Relaxed structures from a DFT study of the (411) twin boundary in C11b WSi2

They can include metastable forms and reference structures, such as a clean host or a free molecule. Learned potentials proposed many of the starting structures, and made any amorphous part.

One form of the boundary (64 Si and 32 W atoms), relaxed in r2SCAN:
96
Lattice="8.4388 0 0 -1.7749 6.1531 0 0 0 25.3795" pbc="T T T"
Si 0.028 3.339 0.105
W 6.056 4.291 0.37
Si 3.635 5.257 0.62
Si 3.01 0.051 0.832
W 0.616 1.03 1.104
Si 6.65 1.991 1.406
Si 4.254 2.924 1.703
W 1.838 3.865 1.942
Si -0.574 4.842 2.158
Si 5.447 5.792 2.371
W 4.816 0.573 2.57
Si 2.421 1.548 2.867
Si 0.066 2.604 3.388
W 6.068 3.517 3.481
Si 3.632 4.354 3.787
Si 1.244 5.389 3.906
W 0.583 0.211 4.09
Si 6.576 1.168 4.234
Si 2.567 0.957 5.539
Si 4.645 2.499 5.539
W 1.795 3.27 5.539
Si -0.675 4.163 5.539
Si 5.482 5.203 5.539
W 3.04 6.052 5.539
Si 6.576 1.168 6.844
W 0.583 0.211 6.988
Si 1.244 5.389 7.173
Si 3.632 4.354 7.291
W 6.068 3.517 7.597
Si 0.066 2.604 7.691
Si 2.421 1.548 8.211
W 4.816 0.573 8.508
Si 5.447 5.792 8.707
Si -0.574 4.842 8.92
W 1.838 3.865 9.136
Si 4.254 2.924 9.376
Si 6.65 1.991 9.673
W 0.616 1.03 9.974
Si 3.01 0.051 10.247
Si 3.635 5.257 10.459
W 6.056 4.291 10.708
Si 0.028 3.339 10.973
Si 2.422 2.397 11.238
W 4.835 1.452 11.521
Si 7.247 0.472 11.761
Si -0.583 5.681 12.007
W 1.829 4.701 12.247
Si 4.241 3.756 12.53
Si 6.636 2.814 12.795
W 0.608 1.862 13.06
Si 3.029 0.896 13.31
Si 3.654 6.102 13.521
W 6.048 5.123 13.794
Si 0.013 4.162 14.095
Si 2.41 3.229 14.392
W 4.826 2.288 14.632
Si 7.238 1.311 14.848
Si 1.217 0.361 15.061
W 1.848 5.58 15.26
Si 4.243 4.605 15.557
Si 6.598 3.549 16.077
W 0.596 2.636 16.171
Si 3.032 1.799 16.477
Si 5.42 0.764 16.595
W 6.081 5.942 16.78
Si 0.088 4.985 16.924
W 3.624 0.101 18.229
Si 1.181 0.95 18.229
Si 7.339 1.99 18.229
W 4.869 2.883 18.229
Si 2.019 3.655 18.229
Si 4.097 5.196 18.229
Si 0.088 4.985 19.534
W 6.081 5.942 19.678
Si 5.42 0.764 19.862
Si 3.032 1.799 19.981
W 0.596 2.636 20.287
Si 6.598 3.549 20.38
Si 4.243 4.605 20.901
W 1.848 5.58 21.198
Si 1.217 0.361 21.397
Si 7.238 1.311 21.61
W 4.826 2.288 21.826
Si 2.41 3.229 22.065
Si 0.013 4.162 22.363
W 6.048 5.123 22.664
Si 3.654 6.102 22.936
Si 3.029 0.896 23.148
W 0.608 1.862 23.398
Si 6.636 2.814 23.663
Si 4.241 3.756 23.928
W 1.829 4.701 24.211
Si -0.583 5.681 24.451
Si 7.247 0.472 24.696
W 4.835 1.452 24.936
Si 2.422 2.397 25.22

One form of the boundary (64 Si and 32 W atoms), relaxed in r2SCAN:
96
Lattice="8.4388 0 0 -1.7749 6.1531 0 0 0 25.2606" pbc="T T T"
Si 0.523 5.795 0.163
Si -0.075 0.584 0.409
W 5.944 1.545 0.658
Si 3.512 2.519 0.922
Si 1.131 3.461 1.19
W 7.164 4.413 1.449
Si 4.758 5.384 1.677
Si 4.115 0.167 1.947
W 1.726 1.135 2.208
Si 7.771 2.08 2.483
Si 5.368 3.011 2.698
W 2.924 4.01 2.993
Si 0.512 4.975 3.333
Si 6.615 5.937 3.55
W 5.93 0.71 3.703
Si 3.509 1.703 4.015
Si 1.118 2.661 4.38
W 7.153 3.542 4.51
Si 4.815 4.558 4.56
Si 2.296 5.567 5.026
W 1.699 0.399 5.353
Si 7.712 1.164 5.579
Si 5.275 2.206 5.732
W 3.051 3.355 5.992
Si 4.362 5.203 6.793
Si 6.82 4.085 6.879
W 0.655 2.884 7.121
Si 2.913 1.323 7.332
Si 5.496 1.087 7.778
W 7.963 0.142 7.907
Si 0.196 5.293 7.928
Si 2.472 4.301 8.391
W 4.943 3.402 8.648
Si 7.332 2.446 8.905
Si 1.301 1.467 9.198
W 3.728 0.471 9.483
Si 4.354 5.681 9.724
Si 6.771 4.746 9.92
W 0.729 3.762 10.2
Si 3.142 2.823 10.427
Si 5.534 1.882 10.725
W 7.934 0.902 10.973
Si 0.131 6.083 11.237
Si 2.527 5.129 11.512
W 4.951 4.178 11.742
Si 7.359 3.226 12.025
Si 1.304 2.29 12.25
W 3.721 1.314 12.517
Si 6.141 0.358 12.793
Si 6.739 5.569 13.039
W 0.719 4.608 13.288
Si 3.152 3.634 13.552
Si 5.533 2.693 13.82
W -0.5 1.741 14.08
Si 1.906 0.769 14.307
Si 2.549 5.986 14.577
W 4.938 5.018 14.838
Si -1.107 4.073 15.113
Si 1.296 3.142 15.328
W 3.74 2.143 15.623
Si 6.152 1.178 15.964
Si 0.049 0.216 16.18
W 0.734 5.443 16.333
Si 3.155 4.45 16.646
Si 5.545 3.492 17.01
W -0.489 2.611 17.14
Si 1.849 1.595 17.19
Si 4.367 0.586 17.656
W 4.964 5.754 17.983
Si -1.048 4.989 18.209
Si 1.389 3.947 18.362
W 3.613 2.798 18.623
Si 2.301 0.95 19.423
Si -0.157 2.068 19.509
W 6.009 3.269 19.751
Si 3.751 4.83 19.962
Si 1.168 5.066 20.409
W -1.299 6.011 20.537
Si 6.468 0.86 20.558
Si 4.192 1.852 21.021
W 1.72 2.751 21.278
Si -0.668 3.707 21.535
Si 5.363 4.686 21.828
W 2.936 5.682 22.113
Si 2.309 0.473 22.355
Si -0.107 1.407 22.55
W 5.935 2.391 22.83
Si 3.522 3.33 23.057
Si 1.13 4.271 23.355
W -1.27 5.251 23.604
Si 6.533 0.07 23.867
Si 4.137 1.025 24.142
W 1.713 1.975 24.372
Si -0.695 2.927 24.656
Si 5.36 3.863 24.88
W 2.943 4.839 25.148

One form of the boundary (64 Si and 32 W atoms), relaxed in r2SCAN:
96
Lattice="8.4388 0 0 -1.7749 6.1531 0 0 0 25.2342" pbc="T T T"
Si 2.334 0.071 0.061
Si -0.077 1.02 0.333
W 5.94 1.975 0.565
Si 3.533 2.927 0.838
Si 1.15 3.863 1.062
W -1.266 4.84 1.346
Si 4.753 5.799 1.612
Si 4.156 0.584 1.86
W 1.738 1.54 2.119
Si -0.698 2.518 2.367
Si 5.36 3.459 2.63
W 2.951 4.412 2.906
Si 0.547 5.388 3.137
Si 8.348 0.173 3.404
W 5.959 1.137 3.667
Si 3.562 2.078 3.938
Si 1.17 2.982 4.124
W 7.152 4.011 4.442
Si 4.71 4.973 4.741
Si 2.406 5.942 5.008
W 1.717 0.686 5.231
Si 7.752 1.723 5.51
Si 5.378 2.694 5.837
Si 0.635 4.455 5.948
W 2.955 3.54 5.965
Si 6.396 5.521 6.428
W 5.92 0.431 6.803
Si 3.565 1.235 7.013
Si 1.069 2.338 7.325
W 7.31 3.438 7.465
Si -0.009 5.779 7.729
Si 2.585 4.124 8.339
W 4.878 2.917 8.569
Si 7.107 1.391 8.799
W 3.708 0.145 9.337
Si 1.279 1.074 9.376
Si 4.423 5.328 9.352
Si 6.722 4.343 9.813
W 0.729 3.376 10.073
Si 3.123 2.465 10.344
Si 5.486 1.459 10.629
W 7.915 0.467 10.938
Si 0.134 5.648 11.147
Si 2.542 4.749 11.342
W 4.949 3.767 11.641
Si 7.345 2.827 11.864
Si 1.304 1.887 12.15
W 3.7 0.9 12.421
Si 4.33 6.082 12.679
Si 6.741 5.133 12.95
W 0.724 4.179 13.182
Si 3.131 3.226 13.455
Si 5.514 2.29 13.679
W 7.93 1.313 13.963
Si 1.911 0.354 14.229
Si 2.507 5.569 14.477
W 4.926 4.613 14.736
Si 7.362 3.635 14.984
Si 1.304 2.694 15.248
W 3.713 1.741 15.523
Si 6.117 0.765 15.754
Si -1.685 5.98 16.021
W 0.705 5.016 16.284
Si 3.102 4.075 16.555
Si 5.494 3.171 16.741
W -0.489 2.142 17.059
Si 1.954 1.18 17.358
Si 4.258 0.211 17.625
W 4.946 5.467 17.848
Si -1.088 4.43 18.127
Si 1.286 3.459 18.454
Si 6.029 1.698 18.565
W 3.709 2.613 18.583
Si 0.268 0.632 19.045
W 0.744 5.722 19.42
Si 3.099 4.918 19.63
Si 5.595 3.815 19.942
W -0.647 2.715 20.082
Si 6.673 0.374 20.347
Si 4.079 2.029 20.956
W 1.786 3.236 21.186
Si -0.443 4.762 21.416
Si 2.241 0.825 21.97
Si 5.385 5.079 21.993
W 2.956 6.008 21.954
Si -0.059 1.81 22.43
W 5.935 2.777 22.69
Si 3.541 3.688 22.961
Si 1.178 4.694 23.246
W -1.251 5.686 23.555
Si 6.53 0.505 23.764
Si 4.122 1.404 23.959
W 1.715 2.386 24.258
Si -0.682 3.326 24.481
Si 5.36 4.267 24.767
W 2.963 5.253 25.038

One form of the boundary (124 Si and 62 W atoms), relaxed in r2SCAN:
186
Lattice="8.4388 0 0 -3.5497 12.3061 0 0 0 25.0434" pbc="T T T"
W 5.109 4.654 0.079
W 3.321 10.794 0.113
Si 2.702 5.61 0.378
Si 0.901 11.766 0.372
Si 2.06 0.387 0.606
Si 0.295 6.556 0.623
W -0.334 1.347 0.868
W -2.119 7.518 0.895
Si 5.718 2.341 1.139
Si 3.905 8.483 1.157
Si 3.306 3.264 1.443
Si 1.502 9.431 1.387
W 0.912 4.236 1.633
W -0.909 10.369 1.666
Si 6.92 5.17 1.904
Si 5.126 11.341 1.918
Si 2.732 12.286 2.131
Si 4.511 6.114 2.182
W 3.863 0.913 2.372
W 2.097 7.11 2.421
Si 1.488 1.944 2.639
Si -0.328 8.049 2.71
Si 7.579 2.888 3.025
Si 5.725 9.024 2.999
W 5.185 3.818 3.121
W 3.287 9.981 3.247
Si 2.777 4.791 3.509
Si 0.869 10.971 3.511
Si 0.304 5.563 3.73
Si -1.491 11.905 3.727
W 8.094 0.507 3.935
W 6.35 6.686 3.917
Si 5.673 1.495 4.024
Si 3.851 7.666 4.109
Si 1.414 8.656 4.445
W -0.962 9.569 4.787
Si 1.748 2.012 5.047
Si 5.033 10.407 5.049
Si 6.709 4.454 5.064
Si 2.638 11.558 5.39
W 3.9 0.407 5.452
W 2.068 6.378 5.482
Si -0.289 7.2 5.574
Si 4.848 2.98 5.734
Si 0.697 4.155 5.843
Si 5.091 7.109 6.026
Si 7.588 1.029 6.306
W 2.968 9.103 6.366
W -2.101 12.195 6.431
Si 0.745 10.464 6.52
Si 3.288 4.486 6.645
W 7.072 3.247 7.28
W 5.356 9.408 7.298
Si 0.972 2.205 7.543
Si -0.815 8.452 7.522
Si 3.396 1.286 7.756
Si 1.541 7.274 7.784
W 5.783 0.245 7.962
W 3.953 6.471 8.072
Si 4.586 11.61 8.246
Si 6.346 5.439 8.258
Si -1.342 10.719 8.53
Si 0.35 4.563 8.562
W 1.031 9.662 8.808
Si 5.183 2.63 8.885
W 2.735 3.515 8.886
Si 3.421 8.786 9.009
Si 7.568 1.642 9.276
Si 5.826 7.786 9.263
W 1.56 0.665 9.533
W -0.24 6.827 9.57
Si 0.448 12.036 9.748
Si 2.179 5.868 9.797
Si 4.585 4.915 10.029
Si 2.824 11.087 10.007
W 6.991 3.952 10.349
W 5.237 10.125 10.314
Si 0.956 3.002 10.575
Si -0.796 9.168 10.57
Si 3.389 2.046 10.823
Si 1.602 8.19 10.841
W 5.785 1.088 11.073
W 4.006 7.253 11.104
Si 8.197 0.13 11.336
Si 6.399 6.277 11.359
Si 0.364 5.322 11.608
Si -1.39 11.503 11.585
W 1.009 10.533 11.845
W 2.786 4.371 11.882
Si 5.199 3.415 12.114
Si 3.41 9.577 12.112
Si 7.584 2.468 12.383
Si 5.801 8.629 12.369
W 1.568 1.513 12.635
W -0.22 7.652 12.601
Si 3.988 0.54 12.894
Si 2.187 6.696 12.9
Si 4.594 5.75 13.145
Si 2.829 11.919 13.128
W 7.008 4.788 13.417
W 5.223 10.959 13.39
Si 0.985 3.823 13.679
Si -0.829 9.965 13.661
Si 3.387 2.875 13.908
Si 1.583 9.042 13.965
W 5.798 1.938 14.188
W 3.977 8.071 14.155
Si -0.237 0.965 14.44
Si -2.031 7.136 14.425
Si 2.157 0.02 14.653
Si 0.378 6.192 14.704
W 2.792 5.196 14.943
W 1.026 11.393 14.893
Si 5.217 4.257 15.232
Si 3.401 10.362 15.161
Si -0.836 3.282 15.52
Si -2.69 9.418 15.547
W -0.296 8.488 15.643
W 1.602 2.326 15.769
Si 4.02 1.335 16.033
Si 2.112 7.515 16.031
Si 6.381 0.401 16.249
Si 4.585 6.743 16.251
W -1.461 5.62 16.438
Si -0.784 10.812 16.546
W -3.205 11.799 16.456
Si 1.038 4.64 16.631
Si 3.475 3.65 16.967
W 5.851 2.737 17.309
Si -0.144 1.899 17.571
Si -1.82 7.853 17.586
Si 3.141 10.294 17.569
Si 2.251 0.748 17.912
W 2.821 5.928 18.004
W 0.989 11.899 17.974
Si 5.178 5.106 18.096
Si 0.041 9.326 18.256
Si 4.192 8.151 18.365
Si -0.201 5.197 18.548
Si -2.699 11.277 18.828
W 1.921 3.203 18.888
W 6.99 0.111 18.953
Si 4.144 1.842 19.041
Si 1.601 7.82 19.166
W -0.467 2.898 19.819
W -2.183 9.059 19.801
Si 5.704 3.854 20.044
Si 3.917 10.101 20.065
Si 3.348 5.032 20.306
Si 1.493 11.02 20.278
W -0.894 12.061 20.484
W 0.936 5.835 20.593
Si 0.303 0.696 20.768
Si -1.457 6.867 20.779
Si 6.231 1.587 21.052
Si 4.539 7.743 21.084
W 3.858 2.644 21.33
W 2.154 8.791 21.407
Si -0.294 9.676 21.406
Si 1.468 3.52 21.53
Si -0.937 4.52 21.785
Si -2.679 10.665 21.798
W 5.129 5.479 22.092
W 3.329 11.641 22.055
Si 4.441 0.27 22.269
Si 2.711 6.438 22.318
Si 2.065 1.219 22.529
Si 0.304 7.391 22.55
W -0.348 2.181 22.835
W -2.102 8.354 22.871
Si 5.685 3.138 23.092
Si 3.933 9.304 23.097
Si 1.501 10.26 23.345
Si 3.288 4.116 23.362
W 0.883 5.053 23.626
W -0.896 11.218 23.595
Si -1.51 6.029 23.881
Si -3.308 12.176 23.858
Si 6.279 0.803 24.106
Si 4.525 6.984 24.13
W 3.88 1.773 24.367
W 2.103 7.935 24.404
Si 1.479 2.73 24.634
Si -0.31 8.891 24.636
Si -0.912 3.677 24.891
Si -2.694 9.838 24.905

The cleaved cell (64 Si and 32 W atoms), relaxed in r2SCAN:
96
Lattice="8.4388 0 0 -1.7749 6.1531 0 0 0 38.2342" pbc="T T F"
Si 2.6 3.999 6.74
W 4.9 2.966 7.07
Si 7.317 2.108 7.152
Si 1.338 1.097 7.442
W 3.696 0.108 7.787
Si 4.332 5.262 7.967
Si 6.706 4.299 8.217
W 0.707 3.351 8.51
Si 3.099 2.428 8.675
Si 5.533 1.434 8.9
W 7.923 0.472 9.218
Si 0.112 5.681 9.387
Si 2.519 4.747 9.724
W 4.923 3.766 10.05
Si 7.331 2.811 10.234
Si 1.305 1.868 10.475
W 3.715 0.915 10.792
Si 4.34 6.104 11.01
Si 6.742 5.154 11.262
W 0.705 4.194 11.556
Si 3.115 3.231 11.804
Si 5.515 2.28 12.051
W 7.932 1.318 12.322
Si 1.907 0.357 12.568
Si 2.507 5.57 12.82
W 4.924 4.617 13.104
Si 7.355 3.647 13.326
Si 1.302 2.699 13.59
W 3.708 1.743 13.882
Si 6.113 0.768 14.102
Si -1.683 5.979 14.364
W 0.706 5.018 14.648
Si 3.102 4.08 14.898
Si 5.498 3.175 15.091
W -0.489 2.143 15.409
Si 1.952 1.185 15.705
Si 4.259 0.215 15.971
W 4.949 5.468 16.207
Si -1.086 4.433 16.477
Si 1.286 3.462 16.8
Si 6.03 1.699 16.915
W 3.71 2.618 16.934
Si 0.267 0.634 17.39
W 0.746 5.738 17.774
Si 3.098 4.923 17.974
Si 5.599 3.822 18.282
W -0.644 2.71 18.434
Si 6.673 0.371 18.701
Si 4.078 2.02 19.302
W 1.788 3.224 19.522
Si -0.442 4.768 19.763
Si 2.249 0.821 20.344
Si 5.384 5.067 20.347
W 2.953 5.997 20.303
Si -0.065 1.8 20.784
W 5.936 2.763 21.044
Si 3.541 3.675 21.311
Si 1.175 4.677 21.598
W -1.251 5.672 21.903
Si 6.531 0.491 22.118
Si 4.121 1.391 22.317
W 1.716 2.366 22.601
Si -0.678 3.312 22.837
Si 5.355 4.256 23.125
W 2.958 5.238 23.385
Si 2.336 0.055 23.659
Si -0.08 1.007 23.925
W 5.939 1.956 24.142
Si 3.537 2.911 24.429
Si 1.144 3.851 24.654
W -1.268 4.824 24.912
Si 4.758 5.782 25.196
Si 4.148 0.574 25.458
W 1.735 1.536 25.7
Si -0.69 2.499 25.961
Si 5.358 3.448 26.227
W 2.95 4.41 26.464
Si 0.548 5.364 26.737
Si 8.339 0.168 26.995
W 5.95 1.13 27.218
Si 3.562 2.08 27.532
Si 1.14 3.013 27.744
W 7.172 4.007 27.965
Si 4.734 4.929 28.306
Si 2.373 5.911 28.608
W 1.715 0.687 28.776
Si 7.752 1.707 29.154
Si 5.378 2.702 29.501
W 2.922 3.508 29.467
Si 0.593 4.498 29.716
Si 6.468 5.481 29.989
W 5.943 0.343 30.186
Si 3.597 1.296 30.602
Si 1.148 2.311 30.873
W 7.296 3.346 30.995
Si -0.104 6.091 31.494

The cleaved cell (64 Si and 32 W atoms, net moment 0.6 μB), relaxed in r2SCAN:
96
Lattice="8.4388 0 0 -1.7749 6.1531 0 0 0 38.2342" pbc="T T F"
Si 0.361 4.808 6.767
Si 2.582 3.989 7.135
W 4.912 2.968 7.586
Si 7.283 2.069 7.727
Si 1.341 1.046 8.096
W 3.691 0.116 8.34
Si 4.321 5.272 8.501
Si 6.723 4.34 8.63
W 0.698 3.356 8.983
Si 3.109 2.449 9.197
Si 5.534 1.45 9.454
W 7.933 0.474 9.754
Si 0.134 5.681 10.012
Si 2.519 4.75 10.258
W 4.921 3.785 10.559
Si 7.331 2.834 10.743
Si 1.311 1.878 11.027
W 3.718 0.925 11.325
Si 4.342 6.109 11.55
Si 6.736 5.152 11.803
W 0.713 4.195 12.077
Si 3.129 3.239 12.333
Si 5.515 2.29 12.587
W 7.932 1.325 12.841
Si 1.91 0.362 13.111
Si 2.511 5.577 13.357
W 4.929 4.621 13.628
Si 7.359 3.652 13.863
Si 1.305 2.705 14.128
W 3.712 1.751 14.411
Si 6.118 0.776 14.638
Si -1.683 5.989 14.9
W 0.707 5.026 15.171
Si 3.103 4.087 15.436
Si 5.497 3.183 15.625
W -0.488 2.15 15.939
Si 1.952 1.19 16.243
Si 4.26 0.223 16.507
W 4.948 5.477 16.731
Si -1.088 4.441 17.01
Si 1.286 3.471 17.334
Si 6.03 1.71 17.449
W 3.71 2.627 17.464
Si 0.266 0.642 17.931
W 0.743 5.738 18.299
Si 3.098 4.933 18.512
Si 5.595 3.831 18.824
W -0.644 2.726 18.965
Si 6.668 0.389 19.237
Si 4.07 2.039 19.839
W 1.781 3.245 20.062
Si -0.444 4.785 20.298
W 2.949 6.019 20.834
Si 2.243 0.844 20.881
Si 5.378 5.088 20.882
Si -0.069 1.821 21.32
W 5.931 2.786 21.573
Si 3.535 3.698 21.849
Si 1.17 4.7 22.134
W -1.256 5.696 22.434
Si 6.525 0.514 22.651
Si 4.116 1.415 22.852
W 1.709 2.392 23.134
Si -0.684 3.336 23.371
Si 5.349 4.279 23.657
W 2.952 5.264 23.915
Si 2.328 0.082 24.196
Si -0.085 1.033 24.461
W 5.931 1.979 24.674
Si 3.526 2.934 24.965
Si 1.138 3.876 25.195
W -1.276 4.845 25.442
Si 4.75 5.804 25.723
Si 4.138 0.599 25.991
W 1.724 1.56 26.237
Si -0.698 2.523 26.497
Si 5.346 3.476 26.755
W 2.94 4.439 26.996
Si 0.538 5.392 27.278
Si 8.338 0.187 27.532
W 5.94 1.154 27.75
Si 3.538 2.108 28.066
Si 1.123 3.061 28.304
W 7.153 4.022 28.502
Si 4.753 4.967 28.857
Si 2.34 5.935 29.142
W 1.709 0.719 29.321
Si 7.756 1.661 29.641
Si 5.333 2.678 29.906
W 2.916 3.585 30.004
Si 0.519 4.561 30.314
Si 6.534 5.487 30.618
W 5.916 0.351 30.718
Si 3.6 1.355 31.096
Si 1.099 2.356 31.335
W 7.219 3.203 31.467
